Relaxed point defects in Cr5N6 (P63/mcm)

Each is one defect in a periodic cell, named by the atoms that it adds and removes. Nearby atoms may have rearranged, and its site needn't be the most stable one. Unless it was free, the lattice is the bulk crystal's, which may come from another functional.

One interstitial Al atom (AlCr40N48, net moment 3 μB), relaxed in r2SCAN with the lattice free:
89
Lattice="4.7386 -8.2074 -0.0018 14.2259 -8.2015 -0.0028 -4.7346 16.4193 10.0057" pbc="T T T"
N 10.263 -9.572 1.212
N 7.903 -8.227 1.206
N 10.274 -6.865 1.201
N 12.687 -10.893 1.311
N 15.035 -9.634 1.309
N 12.602 -8.225 1.307
N 5.57 -6.793 1.321
N 7.922 -5.513 1.305
N 12.69 -5.522 1.311
N 5.475 -4.127 1.31
N 10.216 -4.113 1.311
N 3.192 -2.709 1.31
Cr 15.826 -10.982 2.494
Cr 13.458 -9.551 2.498
Cr 11.057 -8.22 2.502
Cr 8.705 -6.873 2.496
Cr 13.469 -6.876 2.496
Cr 11.103 -5.454 2.465
Cr 6.344 -5.445 2.504
Cr 3.926 -4.116 2.496
Cr 8.656 -4.1 2.495
Cr 6.343 -2.762 2.463
Cr 3.957 -1.367 2.505
Cr 1.55 -0.02 2.471
N 15.071 -6.798 3.679
N 12.681 -5.52 3.673
N 10.214 -4.116 3.671
N 7.939 -2.683 3.678
N 12.691 -2.695 3.686
N 5.563 -1.426 3.652
N 10.311 -1.413 3.675
N 3.096 -0.017 3.652
N 7.856 -0.011 3.683
N 5.592 1.418 3.655
N 3.202 2.687 3.687
N 0.733 4.1 3.677
Cr 14.223 -5.485 4.991
Cr 9.482 -2.743 4.994
Cr 7.108 -1.385 4.987
Cr 11.855 -1.369 4.994
Cr 2.378 1.346 4.989
Cr 7.116 1.366 4.984
Cr 4.749 2.726 4.984
Cr 0.004 5.462 4.992
N 13.512 -4.11 6.299
N 11.052 -2.694 6.292
N 8.652 -1.432 6.325
N 6.383 0.009 6.292
N 11.146 0.01 6.324
N 3.939 1.404 6.304
N 8.674 1.411 6.326
N 1.558 2.677 6.295
N 6.31 2.672 6.307
N 4.028 4.111 6.299
N 1.567 5.512 6.306
N -0.822 6.781 6.311
Cr 12.691 0.015 7.512
Cr 10.275 1.355 7.475
Cr 7.905 2.752 7.516
Cr 5.583 4.093 7.477
Cr 10.322 4.101 7.479
Cr 3.144 5.437 7.51
Cr 7.901 5.426 7.484
Cr 0.775 6.866 7.486
Cr 5.524 6.854 7.483
Cr 3.178 8.2 7.475
Cr 0.786 9.545 7.486
Cr -1.581 10.972 7.482
N 11.044 2.697 8.67
N 4.027 4.096 8.658
N 8.774 4.105 8.666
N 1.55 5.504 8.67
N 6.31 5.496 8.674
N 8.669 6.783 8.668
N 1.635 8.208 8.671
N -0.799 9.623 8.669
N 1.552 10.891 8.673
N 3.95 6.836 8.773
N 6.316 8.208 8.777
N 3.967 9.553 8.767
Cr 11.961 1.421 9.99
Cr 9.502 2.842 9.997
Cr 9.499 5.472 9.992
Cr 7.221 6.788 9.986
Al 4.751 8.202 9.992
Cr 2.296 9.629 9.998
Cr 0.019 10.941 9.994
Cr 0.019 13.569 9.988
Cr -2.449 14.989 9.994
